Relaxed structures: Sn(100) on ZrO2(110) (polar orthorhombic hafnia structure)

The metal film is strained to fit the substrate, and the learned potential PET-MAD placed it. DFT then relaxed the substrate's upper half and the film's two nearest planes, with the rest of the film rigid.

The strained film alone (48 Sn atoms), relaxed in r2SCAN+rVV10:
48
Lattice="-7.3076 5.0843 0 -7.3076 -10.1686 0 0 0 31.9674" pbc="T T F"
Sn -12.088 -5.217 16.294
Sn -8.375 -0.081 16.345
Sn -10.202 -2.634 16.893
Sn -6.565 2.457 16.979
Sn -7.123 -8.703 17.495
Sn -3.485 -3.596 17.497
Sn -1.739 -1.007 17.549
Sn -9.792 -6.834 17.571
Sn -5.362 -6.091 17.573
Sn -7.844 -4.388 17.59
Sn -6.13 -1.768 17.596
Sn -4.175 0.711 17.6
Sn -12.167 -5.169 19.294
Sn -8.511 -0.066 19.319
Sn -10.345 -2.625 19.872
Sn -6.68 2.462 19.975
Sn -7.336 -8.719 20.513
Sn -5.533 -6.169 20.515
Sn -8.055 -4.435 20.523
Sn -3.695 -3.644 20.549
Sn -1.884 -1.091 20.493
Sn -4.388 0.631 20.527
Sn -9.943 -6.913 20.604
Sn -6.303 -1.836 20.616
Sn -8.821 -7.603 23.438
Sn -5.167 -6.332 23.438
Sn -11.257 -5.908 23.438
Sn -7.603 -4.637 23.438
Sn -13.692 -4.214 23.438
Sn -10.039 -2.943 23.438
Sn -5.167 -2.519 23.438
Sn -1.513 -1.248 23.438
Sn -7.603 -0.824 23.438
Sn -3.949 0.447 23.438
Sn -10.039 0.871 23.438
Sn -6.385 2.142 23.438
Sn -8.212 -8.027 26.372
Sn -10.648 -6.332 26.372
Sn -5.776 -5.909 26.372
Sn -13.083 -4.637 26.372
Sn -8.212 -4.214 26.372
Sn -4.558 -2.943 26.372
Sn -10.648 -2.519 26.372
Sn -6.994 -1.248 26.372
Sn -2.122 -0.824 26.372
Sn -9.43 0.447 26.372
Sn -4.558 0.871 26.372
Sn -6.994 2.565 26.372

The substrate's slab alone (72 O and 36 Zr atoms), relaxed in r2SCAN+rVV10:
108
Lattice="-7.3076 5.0843 0 -7.3076 -10.1686 0 0 0 31.9674" pbc="T T F"
O -6.895 -6.737 5.522
O -9.794 -3.877 5.5
O -6.895 -1.652 5.522
O -9.794 1.207 5.5
O -2.486 1.207 5.5
O -6.895 3.432 5.522
O -9.684 -6.33 5.686
O -9.684 -1.245 5.686
O -2.376 -1.245 5.686
Zr -11.385 -5.068 5.941
Zr -4.077 -5.068 5.941
Zr -4.077 0.016 5.941
Zr -8.015 -5.159 5.969
O -13.302 -4.239 6.035
O -5.995 -4.239 6.035
Zr -8.014 -0.075 5.969
Zr -0.707 -0.075 5.969
O -5.995 0.846 6.035
O -11.787 -6.889 6.818
O -11.787 -1.805 6.818
O -4.48 -1.805 6.818
Zr -9.81 -7.635 7.251
Zr -6.332 -7.603 7.267
Zr -9.81 -2.55 7.251
Zr -2.503 -2.55 7.251
Zr -6.332 -2.519 7.267
Zr -6.332 2.565 7.267
O -8.114 -8.898 7.598
O -8.114 -3.813 7.598
O -8.114 1.271 7.598
O -8.056 -6.337 7.718
O -10.989 -4.343 7.717
O -3.681 -4.343 7.717
O -8.056 -1.252 7.718
O -3.681 0.742 7.717
O -8.056 3.832 7.718
O -10.411 -6.914 9.13
O -13.272 -3.821 9.092
O -5.965 -3.821 9.092
O -10.411 -1.829 9.13
O -3.103 -1.83 9.13
O -5.965 1.263 9.092
O -5.863 -6.356 9.201
O -5.863 -1.271 9.201
O -5.863 3.813 9.201
Zr -7.686 -5.062 9.422
Zr -7.686 0.022 9.422
Zr -0.378 0.022 9.422
Zr -11.505 -5.102 9.591
Zr -4.197 -5.102 9.591
Zr -4.197 -0.018 9.591
O -9.514 -4.374 10.001
O -9.514 0.711 10.001
O -2.206 0.711 10.001
O -7.998 -6.916 10.467
O -7.998 -1.832 10.467
O -7.998 3.253 10.467
Zr -6.017 -7.644 10.867
Zr -6.017 -2.56 10.867
Zr -6.017 2.525 10.867
Zr -9.836 -7.603 11.035
Zr -9.836 -2.519 11.035
Zr -2.528 -2.519 11.035
O -7.113 -9.456 11.326
O -7.113 -4.372 11.326
O -11.659 -3.813 11.256
O -4.351 -3.813 11.256
O -7.113 0.713 11.326
O -4.351 1.271 11.256
O -11.557 -6.362 11.364
O -11.557 -1.278 11.364
O -4.25 -1.278 11.364
O -6.529 -6.882 12.742
O -9.466 -3.792 12.739
O -6.529 -1.798 12.742
O -9.466 1.292 12.739
O -2.158 1.292 12.739
O -6.529 3.287 12.742
O -9.409 -6.353 12.859
O -9.409 -1.269 12.859
O -2.101 -1.269 12.859
Zr -11.189 -5.059 13.191
Zr -7.71 -5.091 13.206
Zr -3.882 -5.059 13.191
Zr -7.71 -0.007 13.206
Zr -3.882 0.025 13.191
Zr -0.403 -0.007 13.206
O -13.042 -4.345 13.638
O -5.734 -4.345 13.638
O -5.734 0.739 13.638
O -11.525 -6.777 14.424
O -11.525 -1.693 14.424
O -4.218 -1.693 14.424
Zr -9.507 -7.699 14.488
Zr -6.135 -7.609 14.518
Zr -9.507 -2.614 14.488
Zr -2.199 -2.614 14.488
Zr -6.135 -2.525 14.518
Zr -6.135 2.56 14.518
O -7.838 -8.87 14.771
O -7.838 -3.786 14.771
O -7.838 1.299 14.771
O -10.629 -4.191 14.935
O -3.321 -4.191 14.935
O -3.321 0.894 14.935
O -7.728 -6.418 14.958
O -7.728 -1.333 14.958
O -7.728 3.751 14.958

The strained film alone (48 Sn atoms), relaxed in r2SCAN+rVV10:
48
Lattice="-7.3076 5.0843 0 -7.3076 -10.1686 0 0 0 31.9674" pbc="T T F"
Sn -6.999 -8.606 17.265
Sn -9.435 -6.911 17.265
Sn -5.183 -6.059 17.264
Sn -11.871 -5.216 17.265
Sn -7.619 -4.364 17.264
Sn -3.345 -3.521 17.265
Sn -10.054 -2.67 17.264
Sn -5.781 -1.827 17.265
Sn -1.529 -0.975 17.264
Sn -8.217 -0.132 17.265
Sn -3.965 0.72 17.264
Sn -6.401 2.415 17.264
Sn -8.329 -7.68 20.066
Sn -10.765 -5.986 20.066
Sn -6.259 -5.304 20.067
Sn -13.201 -4.291 20.066
Sn -8.695 -3.609 20.067
Sn -4.675 -2.596 20.066
Sn -11.131 -1.914 20.067
Sn -7.111 -0.901 20.066
Sn -2.605 -0.22 20.067
Sn -9.547 0.794 20.066
Sn -5.041 1.475 20.067
Sn -7.477 3.17 20.067
Sn -6.692 -8.823 23.036
Sn -9.128 -7.128 23.036
Sn -5.474 -5.857 23.036
Sn -11.564 -5.433 23.036
Sn -7.91 -4.162 23.036
Sn -3.038 -3.739 23.036
Sn -10.346 -2.467 23.036
Sn -5.474 -2.044 23.036
Sn -1.82 -0.773 23.036
Sn -7.91 -0.349 23.036
Sn -4.256 0.922 23.036
Sn -6.692 2.617 23.036
Sn -8.519 -7.552 25.97
Sn -10.955 -5.857 25.97
Sn -6.083 -5.433 25.97
Sn -13.39 -4.162 25.97
Sn -8.519 -3.739 25.97
Sn -4.865 -2.467 25.97
Sn -10.955 -2.044 25.97
Sn -7.301 -0.773 25.97
Sn -2.429 -0.349 25.97
Sn -9.737 0.922 25.97
Sn -4.865 1.346 25.97
Sn -7.301 3.041 25.97
